Relaxed structures: Fm-3m Au(110) on Amm2 La4O4Se3(110)

11 cells of Au(110) on 1 of La4O4Se3(110), with [3-3-2] along [1-10]; the film is strained by −1.8% and −3.5% in the plane and +4.5% along its normal. The learned potential PET-MAD placed the film on the substrate, for up to three pairs of terminations. DFT then relaxed up to 6 Å on each side of the interface, with the rest of the substrate held and the rest of the film rigid, and the same atoms of each slab alone.

The interface (Au88La40O40Se30), relaxed in r2SCAN+rVV10:
198
Lattice="9.4647 0 0 0 13.1573 0 0 0 44.8" pbc="T T F"
Se 8.002 4.89 7.205
O 7.814 1.245 7.353
La 3.286 2.443 7.515
O 1.55 1.464 8.133
Se 1.883 10.691 8.121
La 6.402 0.029 8.208
Se 5.858 4.38 8.238
O 5.747 8.106 8.331
La 1.101 6.614 8.352
O 4.274 1.089 8.857
La 8.922 2.4 8.873
O 9.07 7.754 9.171
La 4.16 9.133 9.281
Se 8.405 11.264 9.363
Se 2.724 4.254 9.709
La 6.93 6.918 9.719
O 2.303 7.627 9.886
La 2.215 13.111 9.908
O 7.051 1.351 10.03
Se 6.172 11.197 10.514
O 0.472 1.209 10.848
La 5.138 2.399 10.935
La 0.5 9.067 10.867
O 5.056 7.72 11.022
Se 9.194 4.721 11.172
O 3.272 1.158 11.723
La 8.023 0.185 11.836
O 7.984 8.139 11.845
La 3.243 6.551 11.857
Se 3.299 10.734 11.879
Se 6.941 4.67 12.245
O 6.033 1.182 12.745
La 1.439 2.427 12.651
O 1.397 7.76 12.7
La 5.978 9.021 12.772
Se 0.546 11.293 13.107
La 4.157 0 13.645
O 8.889 1.531 13.645
Se 4.157 4.079 13.645
La 8.889 6.819 13.645
O 4.157 7.721 13.645
Se 7.768 11.293 14.183
O 2.281 1.182 14.544
La 2.337 9.021 14.518
La 6.862 2.442 14.617
O 6.918 7.76 14.59
Se 1.431 4.714 14.952
La 0.309 0.24 15.49
O 5.042 1.143 15.49
La 5.042 6.578 15.49
O 0.309 8.11 15.49
Se 5.042 10.658 15.49
Se 8.653 4.714 16.027
O 7.802 1.182 16.435
La 3.221 2.442 16.363
O 3.166 7.76 16.389
La 7.747 9.021 16.462
Se 2.315 11.293 16.797
La 5.926 0 17.335
O 1.194 1.531 17.335
Se 5.926 4.079 17.335
La 1.194 6.819 17.335
O 5.926 7.721 17.335
Se 0.073 11.293 17.872
O 4.05 1.182 18.234
La 4.106 9.021 18.208
La 8.632 2.442 18.307
O 8.687 7.76 18.28
Se 3.2 4.714 18.642
La 2.079 0.24 19.18
O 6.811 1.143 19.18
La 6.811 6.578 19.18
O 2.079 8.11 19.18
Se 6.811 10.658 19.18
Se 0.957 4.714 19.717
O 0.106 1.213 20.129
La 4.962 2.422 20.075
O 4.931 7.74 20.073
La 0.064 9.02 20.146
Se 4.165 11.32 20.531
La 7.687 0.051 21.038
O 2.949 1.553 21.01
La 2.932 6.778 21.033
Se 7.644 4.142 21.099
O 7.674 7.718 21.061
Se 1.918 11.25 21.541
La 5.834 9.008 21.807
O 5.815 1.172 21.893
La 0.949 2.478 22.009
O 0.962 7.726 21.974
Se 4.862 4.676 22.395
Se 8.616 10.728 22.68
O 3.871 8.093 22.833
O 8.569 1.181 22.931
La 8.576 6.647 22.945
La 3.837 0.33 23.039
Se 2.65 4.777 23.514
O 1.768 1.115 23.643
La 6.587 2.402 23.78
O 6.62 7.911 23.803
La 1.852 8.949 23.867
O 4.661 1.785 24.445
La 0.188 13.147 24.555
La 4.669 6.797 24.692
O 9.323 8.02 24.669
Se 6.52 12.33 24.899
Se 8.932 4.156 25.059
La 7.693 9.449 25.174
Se 2.803 11.457 25.432
O 2.837 7.714 25.516
Au 0.293 2.42 26.737
Au 7.02 3.804 26.785
Au 5.359 0.188 26.925
Au 2.86 1.357 26.858
Au 3.776 9.524 26.926
Au 0.882 10.77 26.949
Au 1.96 6.077 26.982
Au 4.515 4.87 27.13
Au 8.829 7.179 27.143
Au 7.914 12.12 27.165
Au 6.173 8.274 27.361
Au 0.692 0.207 28.331
Au 7.605 1.453 28.36
Au 5.017 2.485 28.404
Au 2.353 3.661 28.385
Au 9.304 4.811 28.486
Au 1.493 8.485 28.515
Au 8.386 9.671 28.526
Au 5.749 10.832 28.483
Au 3.241 12.102 28.455
Au 6.698 5.944 28.594
Au 4.005 7.217 28.63
Au 5.429 0.128 29.936
Au 2.839 1.329 29.948
Au 0.246 2.48 30.025
Au 3.626 9.684 30.028
Au 1.107 10.941 29.97
Au 7.987 12.109 30.003
Au 7.136 3.639 30.058
Au 4.51 4.82 30.093
Au 1.912 6.019 30.052
Au 8.806 7.264 30.065
Au 6.236 8.485 30.183
Au 0.674 0.109 31.509
Au 7.545 1.27 31.538
Au 4.962 2.452 31.536
Au 2.37 3.645 31.54
Au 1.5 8.482 31.528
Au 8.422 9.709 31.538
Au 5.811 10.913 31.514
Au 3.247 12.094 31.504
Au 9.257 4.867 31.552
Au 6.669 6.05 31.557
Au 4.066 7.266 31.561
Au 5.385 0.093 33.058
Au 2.803 1.289 33.058
Au 0.222 2.485 33.058
Au 7.105 3.681 33.058
Au 4.524 4.877 33.058
Au 1.943 6.073 33.058
Au 8.826 7.269 33.058
Au 6.245 8.465 33.058
Au 3.664 9.662 33.058
Au 1.082 10.858 33.058
Au 7.966 12.054 33.058
Au 0.656 0.092 34.567
Au 7.539 1.288 34.567
Au 4.958 2.484 34.567
Au 2.376 3.68 34.567
Au 9.26 4.876 34.567
Au 6.679 6.073 34.567
Au 4.097 7.269 34.567
Au 1.516 8.465 34.567
Au 8.399 9.661 34.567
Au 5.818 10.857 34.567
Au 3.237 12.053 34.567
Au 5.387 0.094 36.167
Au 2.806 1.29 36.167
Au 0.225 2.486 36.167
Au 7.108 3.683 36.167
Au 4.527 4.879 36.167
Au 1.946 6.075 36.167
Au 8.829 7.271 36.167
Au 6.248 8.467 36.167
Au 3.666 9.663 36.167
Au 1.085 10.859 36.167
Au 7.968 12.055 36.167
Au 0.655 0.094 37.558
Au 7.538 1.29 37.558
Au 4.957 2.486 37.558
Au 2.376 3.682 37.558
Au 9.259 4.878 37.558
Au 6.678 6.074 37.558
Au 4.096 7.271 37.558
Au 1.515 8.467 37.558
Au 8.399 9.663 37.558
Au 5.817 10.859 37.558
Au 3.236 12.055 37.558

The strained slab of Fm-3m Au(110) alone (Au88), relaxed in r2SCAN+rVV10:
88
Lattice="9.4647 0 0 0 13.1573 0 0 0 24" pbc="T T F"
Au 5.394 0.118 6.779
Au 2.813 1.314 6.779
Au 0.232 2.51 6.779
Au 7.115 3.706 6.779
Au 4.534 4.902 6.779
Au 1.953 6.098 6.779
Au 8.836 7.295 6.779
Au 6.255 8.491 6.779
Au 3.673 9.687 6.779
Au 1.092 10.883 6.779
Au 7.976 12.079 6.779
Au 0.661 0.118 8.153
Au 7.545 1.314 8.153
Au 4.963 2.51 8.153
Au 2.382 3.707 8.153
Au 9.265 4.903 8.153
Au 6.684 6.099 8.153
Au 4.103 7.295 8.153
Au 1.522 8.491 8.153
Au 8.405 9.687 8.153
Au 5.824 10.883 8.153
Au 3.243 12.079 8.153
Au 5.392 0.119 9.753
Au 2.811 1.315 9.753
Au 0.229 2.511 9.753
Au 7.113 3.707 9.753
Au 4.532 4.903 9.753
Au 1.95 6.099 9.753
Au 8.834 7.295 9.753
Au 6.252 8.492 9.753
Au 3.671 9.688 9.753
Au 1.09 10.884 9.753
Au 7.973 12.08 9.753
Au 0.659 0.119 11.229
Au 7.542 1.315 11.229
Au 4.961 2.511 11.229
Au 2.38 3.708 11.229
Au 9.263 4.904 11.229
Au 6.682 6.1 11.229
Au 4.101 7.296 11.229
Au 1.519 8.492 11.229
Au 8.403 9.688 11.229
Au 5.821 10.884 11.229
Au 3.24 12.08 11.229
Au 5.391 0.12 12.772
Au 2.809 1.316 12.772
Au 0.228 2.512 12.772
Au 7.112 3.708 12.772
Au 4.53 4.904 12.772
Au 1.949 6.1 12.772
Au 8.832 7.296 12.772
Au 6.251 8.492 12.772
Au 3.67 9.688 12.772
Au 1.089 10.885 12.772
Au 7.972 12.081 12.772
Au 0.662 0.119 14.281
Au 7.545 1.315 14.281
Au 4.964 2.511 14.281
Au 2.382 3.707 14.281
Au 9.266 4.903 14.281
Au 6.685 6.099 14.281
Au 4.103 7.296 14.281
Au 1.522 8.492 14.281
Au 8.405 9.688 14.281
Au 5.824 10.884 14.281
Au 3.243 12.08 14.281
Au 5.393 0.121 15.881
Au 2.812 1.317 15.881
Au 0.231 2.513 15.881
Au 7.114 3.709 15.881
Au 4.533 4.905 15.881
Au 1.952 6.102 15.881
Au 8.835 7.298 15.881
Au 6.254 8.494 15.881
Au 3.672 9.69 15.881
Au 1.091 10.886 15.881
Au 7.975 12.082 15.881
Au 0.661 0.121 17.273
Au 7.544 1.317 17.273
Au 4.963 2.513 17.273
Au 2.382 3.709 17.273
Au 9.265 4.905 17.273
Au 6.684 6.101 17.273
Au 4.103 7.297 17.273
Au 1.521 8.494 17.273
Au 8.405 9.69 17.273
Au 5.824 10.886 17.273
Au 3.242 12.082 17.273
